Relaxed point defects in Cs8As21Sb3Mg32 (P4/mmm)

Each is one defect in a periodic cell, named by the atoms that it adds and removes. Nearby atoms may have rearranged, and its site needn't be the most stable one. Unless it was free, the lattice is the bulk crystal's, which may come from another functional.

One As vacancy (As20Cs8Mg32Sb3, charge -1), loosely relaxed in r2SCAN:
63
Lattice="0 0 10.9237 12.755 0 0 0 12.755 0" pbc="T T T"
Cs 6.401 0.003 0.019
Cs 3.153 3.052 0
Cs 12.737 12.753 0.017
As 9.607 0.018 2.408
As 6.375 3.195 2.37
As 12.75 3.161 2.401
As 9.58 6.385 2.387
As 6.407 9.578 2.353
As 12.753 9.621 2.402
As 3.155 0.01 2.451
Mg 4.627 8.038 3.545
Mg 1.751 4.702 3.616
Mg 4.604 4.723 3.619
Mg 1.773 8.073 3.601
Mg 8.015 1.639 3.702
Mg 4.724 1.656 3.734
Mg 11.147 4.743 3.692
Mg 7.984 4.762 3.685
Mg 7.994 8.017 3.682
Mg 11.154 8.025 3.692
Mg 4.723 11.086 3.708
Mg 8.029 11.126 3.685
Mg 1.598 1.618 3.804
Mg 11.168 1.604 3.765
Mg 1.6 11.163 3.81
Mg 11.167 11.179 3.774
Sb 0.098 6.387 5.391
Sb 6.286 6.378 5.406
As 0.001 0.004 5.475
As 9.573 3.184 5.452
As 9.577 9.574 5.455
Sb 6.372 12.749 5.469
As 3.186 3.136 5.59
As 3.187 9.615 5.576
Mg 11.165 1.582 7.139
Mg 11.171 11.166 7.144
Mg 1.605 1.577 7.217
Mg 8.016 1.618 7.216
Mg 1.64 4.715 7.246
Mg 7.993 4.735 7.187
Mg 11.148 4.736 7.16
Mg 7.997 8.003 7.182
Mg 11.143 8.018 7.168
Mg 8.02 11.118 7.215
Mg 1.605 11.158 7.213
Mg 4.716 1.611 7.291
Mg 4.737 4.723 7.271
Mg 1.639 8.026 7.25
Mg 4.731 8.017 7.257
Mg 4.723 11.122 7.287
As 12.717 3.155 8.518
As 9.582 6.369 8.474
As 12.72 9.586 8.522
As 9.6 12.748 8.504
As 6.407 3.174 8.565
As 3.175 6.368 8.608
As 6.409 9.554 8.557
As 3.147 12.736 8.605
Cs 9.587 3.129 10.922
Cs 6.515 6.389 10.857
Cs 12.649 6.373 10.874
Cs 9.586 9.622 10.915
Cs 3.166 9.668 10.917

One Sb vacancy (As21Cs8Mg32Sb2, charge +3), relaxed in r2SCAN:
63
Lattice="0 0 10.9237 12.755 0 0 0 12.755 0" pbc="T T T"
Cs 9.52 3.099 0.004
Cs 9.519 9.657 -0.001
As 3.143 0.011 2.401
As 9.629 0.007 2.408
As 6.387 3.2 2.367
As 3.158 6.387 2.44
As 9.617 6.381 2.444
As 6.391 9.573 2.362
As 0.002 3.188 2.482
As 0.009 9.58 2.482
Mg 1.736 4.643 3.628
Mg 11.03 4.639 3.64
Mg 1.739 8.126 3.628
Mg 11.034 8.124 3.635
Mg 4.758 1.619 3.681
Mg 8.011 1.618 3.681
Mg 4.792 4.747 3.714
Mg 7.975 4.747 3.72
Mg 4.797 8.022 3.712
Mg 7.974 8.016 3.715
Mg 4.758 11.149 3.67
Mg 8.012 11.149 3.683
Mg 1.593 1.553 3.803
Mg 11.17 1.554 3.811
Mg 1.599 11.212 3.801
Mg 11.172 11.21 3.805
As 0 0 5.46
Sb 6.378 0 5.46
As 3.167 3.197 5.458
As 9.586 3.194 5.467
Sb 6.378 6.377 5.46
As 3.169 9.561 5.453
As 9.589 9.558 5.462
Mg 1.584 1.546 7.114
Mg 11.157 1.543 7.119
Mg 1.585 11.202 7.109
Mg 11.162 11.202 7.116
Mg 4.744 1.607 7.237
Mg 4.781 4.739 7.205
Mg 7.959 4.733 7.209
Mg 4.78 8.009 7.2
Mg 7.964 8.009 7.206
Mg 4.745 11.138 7.24
Mg 7.998 11.137 7.24
Mg 7.998 1.607 7.25
Mg 1.721 4.631 7.285
Mg 11.017 4.628 7.292
Mg 1.725 8.116 7.28
Mg 11.02 8.112 7.292
As 12.747 3.175 8.438
As 12.753 9.568 8.437
As 3.139 6.375 8.476
As 9.598 6.368 8.48
As 3.126 12.748 8.513
As 9.612 12.745 8.518
As 6.364 3.183 8.558
As 6.368 9.556 8.553
Cs 0 0 10.922
Cs 6.378 0 10.922
Cs 3.236 3.098 10.921
Cs 0.001 6.378 10.922
Cs 6.377 6.378 10.922
Cs 3.236 9.656 10.916

One interstitial As atom (As22Cs8Mg32Sb3, charge +1), loosely relaxed in r2SCAN:
65
Lattice="0 0 10.9237 12.755 0 0 0 12.755 0" pbc="T T T"
Cs 6.392 0.001 0.04
Cs 3.167 2.889 0.014
Cs 9.57 3.033 0.036
Cs 6.525 6.372 0.028
Cs 9.563 9.72 0.038
Cs 12.753 12.751 0.036
As 2.415 6.393 0.072
Cs 3.178 9.869 0.067
As 9.649 0.008 2.447
As 0.019 3.151 2.435
As 6.438 3.157 2.402
As 3.353 6.385 2.376
As 0.025 9.617 2.437
As 6.44 9.617 2.402
As 3.176 0.009 2.494
As 9.575 6.386 2.519
Mg 4.788 1.613 3.746
Mg 8.057 1.612 3.742
Mg 1.655 4.715 3.669
Mg 4.838 4.667 3.729
Mg 1.657 8.048 3.673
Mg 4.845 8.095 3.727
Mg 8.062 11.153 3.744
Mg 1.594 1.589 3.827
Mg 11.208 1.582 3.815
Mg 8.026 4.732 3.76
Mg 11.172 4.731 3.763
Mg 8.025 8.034 3.762
Mg 11.177 8.033 3.763
Mg 1.597 11.178 3.833
Mg 4.785 11.152 3.75
Mg 11.207 11.18 3.813
As 3.209 3.218 5.507
As 9.594 3.166 5.492
Sb 0.127 6.375 5.491
Sb 6.31 6.376 5.502
As 3.21 9.534 5.501
As 9.595 9.585 5.493
As 0.017 12.753 5.498
Sb 6.41 12.754 5.499
Mg 1.579 1.574 7.172
Mg 4.768 1.598 7.248
Mg 11.185 1.565 7.175
Mg 7.995 4.705 7.219
Mg 11.15 4.716 7.196
Mg 7.998 8.032 7.222
Mg 11.147 8.022 7.198
Mg 1.576 11.162 7.178
Mg 11.187 11.172 7.177
Mg 8.043 1.601 7.256
Mg 1.628 4.697 7.315
Mg 4.813 4.668 7.293
Mg 1.63 8.041 7.322
Mg 4.809 8.071 7.29
Mg 4.77 11.14 7.251
Mg 8.039 11.137 7.256
As 9.538 6.365 8.443
As 12.743 3.137 8.549
As 3.154 12.743 8.509
As 9.625 12.744 8.549
As 6.412 3.136 8.598
As 3.284 6.366 8.649
As 6.412 9.595 8.599
As 12.74 9.594 8.553
Cs 11.937 6.379 10.884

One interstitial As atom (As22Cs8Mg32Sb3, charge +3), relaxed in r2SCAN:
65
Lattice="0 0 10.9237 12.755 0 0 0 12.755 0" pbc="T T T"
Cs 9.755 3.173 0.004
Cs 0.004 6.475 -0.001
Cs 6.374 6.533 0.004
Cs 3.095 9.582 0
Cs 0.004 12.675 0.001
As 3.17 6.422 2.33
As 9.609 6.425 2.323
As 6.389 3.183 2.419
As 0.012 9.608 2.402
As 6.389 9.598 2.436
As 3.112 12.726 2.36
As 9.668 12.725 2.355
As 0.01 3.158 2.463
Mg 4.666 1.565 3.575
Mg 8.101 1.554 3.561
Mg 4.701 4.827 3.602
Mg 8.065 4.842 3.588
Mg 1.623 4.793 3.674
Mg 11.149 4.794 3.666
Mg 1.614 8.03 3.696
Mg 4.727 8.024 3.688
Mg 8.044 8.024 3.687
Mg 11.158 8.036 3.697
Mg 4.698 11.131 3.68
Mg 8.075 11.132 3.681
Mg 1.571 1.542 3.763
Mg 11.201 1.541 3.762
Mg 1.57 11.156 3.781
Mg 11.204 11.154 3.776
Sb 6.385 0.064 5.446
As 3.282 3.182 5.445
As 0 0.005 5.464
As 6.415 3.107 5.481
As 9.457 3.18 5.474
Sb 6.38 6.338 5.47
Sb 12.751 6.365 5.458
As 3.186 9.58 5.462
As 9.571 9.576 5.459
Mg 1.555 11.14 7.144
Mg 11.19 11.14 7.144
Mg 1.552 1.53 7.162
Mg 11.182 1.519 7.168
Mg 1.597 4.772 7.241
Mg 1.599 8.02 7.225
Mg 4.705 8.007 7.24
Mg 8.036 8.012 7.243
Mg 11.144 8.021 7.219
Mg 4.692 11.118 7.233
Mg 8.052 11.111 7.233
Mg 4.638 1.538 7.318
Mg 8.104 1.532 7.345
Mg 4.675 4.828 7.301
Mg 8.067 4.838 7.325
Mg 11.139 4.785 7.253
As 6.37 3.166 8.448
As 12.737 3.137 8.462
As 6.367 9.573 8.487
As 12.748 9.591 8.52
As 3.139 6.396 8.591
As 9.599 6.41 8.603
As 3.099 12.708 8.559
As 9.641 12.694 8.569
Cs 3 3.17 10.918
Cs 9.663 9.583 10.921
Cs 6.371 12.604 10.916

One interstitial As atom (As22Cs8Mg32Sb3, charge -1), loosely relaxed in r2SCAN:
65
Lattice="0 0 10.9237 12.755 0 0 0 12.755 0" pbc="T T T"
Cs 6.429 0.029 0.037
Cs 9.582 3.139 0.034
Cs 9.615 9.613 0.031
Cs 12.723 12.741 0.051
As 4.045 5.449 1.95
As 2.366 7.272 1.93
As 9.615 0.004 2.445
As 0.036 3.193 2.393
As 9.585 6.386 2.4
As 6.361 9.545 2.355
As 6.495 3.05 2.45
As 12.665 9.738 2.5
As 3.152 12.749 2.46
Mg 4.646 7.709 3.239
Mg 1.757 5.026 3.26
Mg 4.81 1.502 3.707
Mg 8.036 4.732 3.696
Mg 11.191 4.771 3.701
Mg 7.952 7.977 3.689
Mg 11.113 8.041 3.72
Mg 4.682 10.989 3.742
Mg 7.988 11.102 3.7
Mg 8.076 1.571 3.797
Mg 11.22 1.614 3.779
Mg 1.651 1.715 3.803
Mg 1.525 11.291 3.828
Mg 11.12 11.224 3.872
Mg 4.919 4.447 4.026
Mg 1.476 8.288 4.009
As 12.744 0.058 5.511
As 9.608 3.184 5.484
Sb 0.037 6.355 5.48
Sb 6.332 6.398 5.473
As 9.538 9.565 5.491
Sb 6.379 12.686 5.5
As 3.214 3.13 5.579
As 3.143 9.627 5.585
Mg 1.587 1.584 7.181
Mg 4.749 1.604 7.234
Mg 8.02 1.605 7.22
Mg 11.174 1.586 7.174
Mg 1.646 4.734 7.218
Mg 7.996 4.739 7.199
Mg 11.145 4.736 7.213
Mg 4.714 7.999 7.236
Mg 7.978 7.995 7.229
Mg 11.124 8.006 7.189
Mg 1.562 11.177 7.181
Mg 11.154 11.177 7.164
Mg 4.756 4.749 7.333
Mg 1.609 8.007 7.311
Mg 4.722 11.122 7.264
Mg 8 11.107 7.256
As 12.744 3.152 8.527
As 9.566 6.364 8.505
As 12.702 9.607 8.533
As 9.593 12.748 8.533
As 3.141 12.753 8.538
As 6.412 3.15 8.562
As 3.17 6.368 8.597
As 6.369 9.558 8.573
Cs 3.09 2.907 10.782
Cs 12.572 6.345 10.757
Cs 6.621 6.435 10.759
Cs 3.258 9.859 10.815

One interstitial As atom (As22Cs8Mg32Sb3, charge -3), loosely relaxed in r2SCAN:
65
Lattice="0 0 10.9237 12.755 0 0 0 12.755 0" pbc="T T T"
Cs 9.555 3.118 0.048
Cs 3.125 9.552 0.04
Cs 0.141 0.136 0.077
Cs 6.201 0.089 0.065
Cs 0.072 6.217 0.054
Cs 6.298 6.289 0.059
Cs 9.601 9.608 0.081
As 3.179 3.161 2.061
As 6.705 3.187 2.369
As 12.449 3.16 2.417
As 9.584 6.439 2.442
As 3.191 6.696 2.359
As 6.444 9.582 2.442
As 3.164 12.446 2.42
As 12.712 9.625 2.481
As 9.629 12.713 2.485
Mg 4.717 1.677 3.391
Mg 1.681 4.707 3.367
Mg 4.698 4.692 3.364
Mg 1.682 1.678 3.485
Mg 8.099 1.638 3.765
Mg 11.07 4.742 3.777
Mg 8.071 4.753 3.76
Mg 8.015 8.012 3.761
Mg 11.135 8.031 3.763
Mg 1.643 8.094 3.755
Mg 4.755 8.067 3.753
Mg 4.743 11.063 3.778
Mg 8.034 11.132 3.765
Mg 11.144 1.585 3.864
Mg 1.589 11.137 3.862
Mg 11.179 11.175 3.855
Sb 6.379 0.003 5.467
Sb 0.009 6.377 5.462
Sb 6.365 6.364 5.469
As 12.743 12.739 5.504
As 3.184 3.177 5.623
As 9.571 3.18 5.601
As 3.184 9.567 5.602
As 9.572 9.57 5.552
Mg 1.589 1.585 7.054
Mg 4.722 1.628 7.145
Mg 1.632 4.718 7.138
Mg 11.151 1.571 7.194
Mg 4.728 4.725 7.167
Mg 11.118 4.741 7.247
Mg 1.574 11.148 7.195
Mg 11.169 11.166 7.2
Mg 8.009 1.614 7.262
Mg 7.997 4.74 7.271
Mg 1.617 8.006 7.257
Mg 4.742 7.995 7.271
Mg 7.991 7.989 7.264
Mg 11.13 7.995 7.252
Mg 4.743 11.114 7.253
Mg 7.998 11.127 7.258
As 12.718 3.146 8.484
As 6.39 3.168 8.545
As 3.168 6.387 8.542
As 3.147 12.716 8.488
As 9.563 6.377 8.596
As 6.38 9.559 8.599
As 12.733 9.582 8.568
As 9.587 12.731 8.57
Cs 3.153 3.162 9.969

One interstitial As atom (As22Cs8Mg32Sb3, charge +2, atomic moments summing to 0.5 μB), relaxed in r2SCAN:
65
Lattice="0 0 10.9237 12.755 0 0 0 12.755 0" pbc="T T T"
Cs 9.731 3.173 0.005
Cs 12.753 6.438 0
Cs 6.379 6.476 0.007
Cs 3.092 9.585 0.001
Cs 0.004 12.704 0.001
As 3.169 6.407 2.347
As 0.007 3.158 2.382
As 6.382 3.178 2.447
As 9.598 6.399 2.354
As 0.01 9.608 2.413
As 6.388 9.597 2.418
As 3.121 12.747 2.382
As 9.659 12.746 2.377
Mg 8.132 1.599 3.642
Mg 4.636 1.604 3.655
Mg 1.589 4.769 3.673
Mg 4.668 4.789 3.658
Mg 8.087 4.789 3.669
Mg 11.172 4.76 3.677
Mg 1.618 8.025 3.706
Mg 4.732 8.017 3.679
Mg 8.032 8.012 3.681
Mg 11.148 8.026 3.705
Mg 4.709 11.141 3.673
Mg 8.067 11.139 3.673
Mg 1.546 1.572 3.759
Mg 11.224 1.571 3.767
Mg 1.575 11.168 3.786
Mg 11.198 11.166 3.781
Sb 6.389 0.058 5.449
As 6.378 3.092 5.487
As 3.066 3.192 5.452
As 9.692 3.175 5.466
Sb 6.371 6.334 5.468
Sb 12.753 6.384 5.459
As 3.205 9.582 5.463
As 9.552 9.577 5.459
As 0.005 12.742 5.461
Mg 1.562 11.153 7.136
Mg 11.187 11.153 7.135
Mg 1.536 1.56 7.157
Mg 4.611 1.581 7.242
Mg 11.216 1.552 7.159
Mg 1.574 4.751 7.242
Mg 4.646 4.792 7.249
Mg 8.099 4.787 7.238
Mg 11.17 4.751 7.247
Mg 1.606 8.015 7.217
Mg 4.714 8.001 7.25
Mg 11.136 8.013 7.212
Mg 4.705 11.127 7.241
Mg 8.047 11.12 7.242
Mg 8.146 1.58 7.259
Mg 8.024 7.999 7.25
As 6.374 3.163 8.421
As 12.749 3.136 8.54
As 6.369 9.572 8.507
As 12.748 9.592 8.508
As 3.11 12.729 8.536
As 9.639 12.72 8.543
As 3.144 6.384 8.578
As 9.591 6.383 8.573
Cs 3.025 3.168 10.919
Cs 9.665 9.583 10.921
Cs 6.375 12.663 10.914

One interstitial As atom (As22Cs8Mg32Sb3, charge -2, atomic moments summing to 0.5 μB), loosely relaxed in r2SCAN:
65
Lattice="0 0 10.9237 12.755 0 0 0 12.755 0" pbc="T T T"
Cs 9.556 3.126 0.038
Cs 6.305 6.306 0.044
Cs 3.129 9.551 0.038
Cs 0.133 0.123 0.068
Cs 6.234 0.059 0.068
Cs 0.061 6.244 0.064
Cs 9.602 9.605 0.053
As 3.132 3.133 2.082
As 6.584 3.148 2.38
As 12.572 3.196 2.435
As 9.575 6.416 2.415
As 3.152 6.621 2.376
As 6.435 9.572 2.415
As 3.201 12.525 2.438
As 12.725 9.636 2.458
As 9.639 12.738 2.461
Mg 4.685 4.705 3.411
Mg 1.667 1.641 3.585
Mg 4.704 1.667 3.612
Mg 1.692 4.725 3.608
Mg 8.035 4.744 3.727
Mg 4.748 8.047 3.728
Mg 8.011 8.004 3.74
Mg 11.129 8.035 3.736
Mg 8.041 11.129 3.738
Mg 8.083 1.622 3.755
Mg 11.174 1.597 3.837
Mg 11.081 4.759 3.764
Mg 1.626 8.096 3.754
Mg 4.763 11.061 3.769
Mg 1.601 11.154 3.839
Mg 11.185 11.184 3.837
Sb 6.358 6.358 5.446
As 9.574 3.18 5.547
Sb 0.002 6.384 5.47
As 9.574 9.571 5.524
As 0 12.749 5.486
Sb 6.385 12.751 5.473
As 3.18 3.176 5.643
As 3.184 9.569 5.566
Mg 1.576 1.572 7.081
Mg 4.738 1.612 7.171
Mg 8.021 1.611 7.245
Mg 11.153 1.569 7.171
Mg 1.615 4.734 7.168
Mg 4.744 4.74 7.174
Mg 8 4.743 7.241
Mg 11.111 4.741 7.237
Mg 1.616 8.017 7.249
Mg 4.744 7.997 7.247
Mg 7.988 7.985 7.246
Mg 1.575 11.149 7.177
Mg 4.741 11.107 7.246
Mg 11.172 11.168 7.184
Mg 11.123 8.003 7.253
Mg 8.005 11.119 7.256
As 12.711 3.145 8.484
As 6.402 3.168 8.527
As 3.17 6.394 8.529
As 3.147 12.714 8.489
As 9.557 6.373 8.578
As 6.378 9.552 8.582
As 12.736 9.591 8.554
As 9.595 12.735 8.553
Cs 3.173 3.171 9.961

One interstitial Sb atom (As21Cs8Mg32Sb4, charge +1), relaxed in r2SCAN:
65
Lattice="0 0 10.9237 12.755 0 0 0 12.755 0" pbc="T T T"
Cs 0.025 6.399 0.001
Cs 6.835 7.258 0.015
Cs 6.28 12.684 0.001
As 3.199 6.381 2.343
As 6.422 3.107 2.397
As 9.606 6.414 2.39
As 0.016 9.597 2.404
As 3.119 12.731 2.423
As 9.632 12.745 2.404
As 12.722 3.161 2.489
As 6.389 9.638 2.488
Mg 4.681 1.585 3.692
Mg 8.09 1.578 3.71
Mg 1.637 4.756 3.698
Mg 4.73 4.765 3.651
Mg 8.045 4.79 3.658
Mg 11.129 4.764 3.74
Mg 1.639 8.001 3.69
Mg 4.753 7.997 3.697
Mg 8.032 8.027 3.742
Mg 11.162 8.024 3.717
Mg 8.041 11.162 3.744
Mg 1.558 1.564 3.802
Mg 11.174 1.569 3.796
Mg 4.715 11.143 3.754
Mg 1.574 11.151 3.787
Mg 11.191 11.162 3.773
Sb 6.374 0.071 5.466
As 3.212 3.172 5.462
As 9.524 3.18 5.453
Sb 6.375 6.317 5.457
Sb 0.016 6.38 5.464
As 3.168 9.556 5.455
As 9.593 9.583 5.461
As 12.742 12.73 5.457
Mg 1.544 1.547 7.116
Mg 11.157 1.55 7.115
Mg 1.559 11.132 7.124
Mg 11.18 11.15 7.142
Mg 4.667 1.567 7.234
Mg 8.083 1.568 7.211
Mg 1.62 4.736 7.222
Mg 11.115 4.754 7.18
Mg 1.63 7.989 7.234
Mg 4.738 7.975 7.222
Mg 8.017 8.014 7.184
Mg 11.144 8.008 7.208
Mg 4.707 11.127 7.163
Mg 8.022 11.143 7.183
Mg 4.722 4.753 7.262
Mg 8.026 4.778 7.258
As 12.696 3.138 8.43
As 6.364 9.61 8.433
As 6.406 3.086 8.523
As 9.584 6.397 8.532
As 12.753 9.579 8.514
As 3.102 12.707 8.493
As 9.616 12.724 8.515
As 3.181 6.356 8.576
Cs 2.385 2.746 10.905
Cs 9.648 3.261 10.922
Sb 5.644 4.041 10.922
Cs 3.137 9.557 10.918
Cs 9.773 9.738 10.921
Cs 12.632 12.614 10.918

One interstitial Sb atom (As21Cs8Mg32Sb4, charge +3), relaxed in r2SCAN:
65
Lattice="0 0 10.9237 12.755 0 0 0 12.755 0" pbc="T T T"
Cs 9.78 3.164 0.003
Cs 6.376 6.557 0.001
Cs 0.002 12.671 -0.001
As 3.146 6.442 2.308
As 9.633 6.441 2.303
As 3.101 12.706 2.347
As 9.677 12.708 2.345
As 0.011 3.155 2.449
As 6.388 3.184 2.359
As 0.011 9.609 2.405
As 6.389 9.589 2.416
Mg 4.655 1.537 3.532
Mg 8.111 1.53 3.524
Mg 4.681 4.856 3.529
Mg 8.085 4.865 3.521
Mg 1.616 4.79 3.671
Mg 11.156 4.789 3.666
Mg 1.607 8.035 3.705
Mg 4.721 8.032 3.674
Mg 8.05 8.03 3.673
Mg 11.163 8.039 3.706
Mg 4.703 11.118 3.677
Mg 8.07 11.12 3.678
Mg 1.567 1.541 3.757
Mg 11.205 1.542 3.758
Mg 1.567 11.153 3.787
Mg 11.205 11.151 3.782
Sb 6.383 0.023 5.447
As 3.272 3.186 5.448
As 0.002 0.004 5.463
Sb 6.393 3.166 5.463
As 9.48 3.182 5.471
Sb 6.379 6.363 5.467
Sb 12.754 6.365 5.458
As 3.183 9.575 5.461
As 9.573 9.57 5.458
Mg 1.554 11.138 7.137
Mg 11.192 11.139 7.138
Mg 1.551 1.529 7.167
Mg 11.185 1.524 7.168
Mg 1.593 4.772 7.247
Mg 1.595 8.025 7.216
Mg 4.701 8.015 7.248
Mg 11.149 8.024 7.211
Mg 4.695 11.107 7.234
Mg 8.049 11.102 7.233
Mg 11.145 4.779 7.252
Mg 8.041 8.018 7.251
Mg 4.639 1.519 7.375
Mg 8.104 1.517 7.39
Mg 4.664 4.85 7.38
Mg 8.078 4.853 7.395
As 12.741 3.136 8.473
As 6.369 3.171 8.545
As 6.367 9.566 8.502
As 12.748 9.592 8.516
As 3.119 6.417 8.612
As 9.619 6.425 8.618
As 3.09 12.691 8.571
As 9.65 12.682 8.576
Cs 2.977 3.162 10.918
Cs 0.004 6.477 10.922
Cs 3.088 9.584 10.922
Cs 9.669 9.587 10.92
Cs 6.372 12.58 10.914

One interstitial Sb atom (As21Cs8Mg32Sb4, charge -1), loosely relaxed in r2SCAN:
65
Lattice="0 0 10.9237 12.755 0 0 0 12.755 0" pbc="T T T"
Cs 3.145 3.183 0.05
Cs 9.661 3.295 0.034
Cs 12.722 6.373 0.042
Cs 0.032 0.105 0.062
Sb 5.477 10.522 1.808
As 7.39 8.717 1.934
As 3.224 6.431 2.347
As 9.594 0.018 2.405
As 0.013 3.193 2.449
As 6.386 3.215 2.411
As 3.015 0.147 2.53
As 9.727 6.286 2.456
As 0.034 9.659 2.461
Mg 5.11 8.09 3.194
Mg 7.845 10.98 3.355
Mg 7.983 1.581 3.704
Mg 4.724 1.679 3.727
Mg 8.04 4.745 3.705
Mg 1.662 4.819 3.702
Mg 4.779 4.832 3.69
Mg 11.262 7.998 3.679
Mg 1.8 8.127 3.74
Mg 11.154 1.589 3.783
Mg 11.199 4.716 3.809
Mg 11.078 11.163 3.8
Mg 1.533 1.692 3.89
Mg 1.468 11.285 3.852
Mg 8.319 7.83 4.042
Mg 4.44 11.318 4.09
Sb 6.388 0.002 5.503
As 12.692 0.062 5.526
As 9.566 3.19 5.488
As 3.182 3.262 5.502
Sb 0.061 6.43 5.489
Sb 6.335 6.462 5.479
As 9.592 9.613 5.54
As 3.096 9.667 5.634
Mg 1.567 1.647 7.179
Mg 11.153 1.626 7.174
Mg 4.73 1.671 7.206
Mg 8.004 1.666 7.203
Mg 4.73 4.825 7.227
Mg 8 4.807 7.186
Mg 11.135 4.785 7.213
Mg 4.727 8.087 7.242
Mg 11.112 8.05 7.207
Mg 1.549 11.243 7.207
Mg 7.993 11.153 7.238
Mg 11.144 11.219 7.166
Mg 1.621 4.797 7.253
Mg 7.975 8.045 7.33
Mg 1.598 8.071 7.265
Mg 4.73 11.197 7.369
As 9.587 0.058 8.523
As 12.734 3.207 8.534
As 6.368 3.253 8.489
As 9.578 6.387 8.547
As 12.699 9.643 8.523
As 3.119 0.1 8.565
As 3.163 6.422 8.571
As 6.366 9.612 8.612
Cs 6.625 0.473 10.711
Cs 6.328 6.24 10.75
Cs 2.749 9.495 10.747
Cs 9.841 9.8 10.784

One interstitial Sb atom (As21Cs8Mg32Sb4, charge -3), relaxed in r2SCAN:
65
Lattice="0 0 10.9237 12.755 0 0 0 12.755 0" pbc="T T T"
Cs 0.226 0.219 0.092
Cs 6.087 0.188 0.097
Cs 9.543 3.116 0.079
Cs 0.148 6.123 0.079
Cs 6.24 6.222 0.082
Cs 3.126 9.535 0.069
Cs 9.61 9.621 0.074
Sb 3.176 3.116 1.805
As 6.677 3.186 2.429
As 9.584 6.431 2.432
As 3.193 6.646 2.406
As 6.436 9.58 2.43
As 12.475 3.155 2.48
As 12.718 9.624 2.469
As 3.161 12.462 2.484
As 9.627 12.723 2.478
Mg 4.733 1.65 3.5
Mg 1.673 4.699 3.459
Mg 4.713 4.694 3.454
Mg 1.641 1.631 3.579
Mg 8.017 8.016 3.74
Mg 11.13 8.036 3.743
Mg 8.036 11.129 3.745
Mg 8.11 1.643 3.783
Mg 11.058 4.741 3.79
Mg 8.088 4.751 3.775
Mg 1.649 8.098 3.754
Mg 4.748 8.075 3.756
Mg 4.739 11.04 3.795
Mg 11.179 11.176 3.835
Mg 11.118 1.591 3.879
Mg 1.595 11.101 3.874
Sb 6.379 6.381 5.466
Sb 12.751 6.395 5.456
As 9.574 9.574 5.549
Sb 6.395 12.744 5.472
As 12.741 12.737 5.495
As 3.19 3.187 5.571
As 9.568 3.182 5.621
As 3.185 9.563 5.622
Mg 1.569 1.571 7.015
Mg 4.748 1.616 7.098
Mg 1.615 4.752 7.085
Mg 4.754 4.756 7.127
Mg 11.137 1.574 7.194
Mg 11.104 4.752 7.243
Mg 1.576 11.136 7.194
Mg 11.169 11.169 7.207
Mg 8.021 1.614 7.27
Mg 8.01 4.747 7.272
Mg 1.614 8.023 7.258
Mg 4.747 8.013 7.272
Mg 7.995 7.995 7.281
Mg 11.127 8.004 7.266
Mg 4.747 11.101 7.258
Mg 8.005 11.124 7.28
As 12.722 3.155 8.433
As 3.15 12.728 8.441
As 6.39 3.173 8.512
As 3.17 6.394 8.505
As 9.565 6.381 8.608
As 6.382 9.561 8.617
As 12.733 9.59 8.577
As 9.593 12.734 8.583
Cs 3.138 3.174 9.645

One interstitial Sb atom (As21Cs8Mg32Sb4, charge +2, atomic moments summing to 0.4 μB), relaxed in r2SCAN:
65
Lattice="0 0 10.9237 12.755 0 0 0 12.755 0" pbc="T T T"
Sb 5.604 3.97 0.001
Cs 0.012 6.436 -0.001
Cs 6.749 7.227 -0.001
Cs 6.348 12.564 0.012
As 3.201 6.378 2.333
As 6.431 3.138 2.375
As 9.6 6.415 2.371
As 0.018 9.599 2.403
As 3.124 12.743 2.411
As 9.634 12.742 2.397
As 12.717 3.158 2.49
As 6.39 9.635 2.48
Mg 4.658 1.588 3.704
Mg 8.107 1.564 3.71
Mg 1.629 4.762 3.694
Mg 4.713 4.79 3.676
Mg 8.065 4.826 3.684
Mg 11.132 4.774 3.729
Mg 1.636 8.005 3.688
Mg 4.748 8.007 3.69
Mg 8.037 8.035 3.729
Mg 11.162 8.027 3.711
Mg 4.713 11.145 3.745
Mg 8.048 11.157 3.741
Mg 1.551 1.558 3.801
Mg 11.178 1.558 3.796
Mg 1.576 11.153 3.784
Mg 11.194 11.159 3.775
Sb 6.371 0.097 5.464
As 3.222 3.179 5.46
As 9.5 3.187 5.456
Sb 6.374 6.32 5.458
Sb 0.014 6.381 5.462
As 3.174 9.561 5.455
As 9.589 9.583 5.46
As 12.743 12.735 5.458
Mg 1.537 1.543 7.123
Mg 11.164 1.542 7.119
Mg 1.56 11.135 7.129
Mg 11.184 11.148 7.141
Mg 4.639 1.569 7.223
Mg 8.1 1.554 7.214
Mg 1.613 4.743 7.227
Mg 4.703 4.776 7.239
Mg 8.044 4.807 7.233
Mg 11.121 4.764 7.188
Mg 1.627 7.994 7.234
Mg 4.732 7.989 7.225
Mg 8.024 8.024 7.187
Mg 11.144 8.01 7.21
Mg 4.701 11.135 7.173
Mg 8.032 11.143 7.183
As 12.697 3.138 8.43
As 6.367 9.617 8.438
As 6.405 3.108 8.548
As 9.577 6.396 8.546
As -0.001 9.58 8.515
As 3.103 12.72 8.51
As 9.62 12.723 8.523
As 3.182 6.355 8.585
Cs 2.343 2.791 10.919
Cs 9.777 3.187 10.915
Cs 3.111 9.573 10.919
Cs 9.781 9.699 10.92
Cs 12.65 12.568 10.921
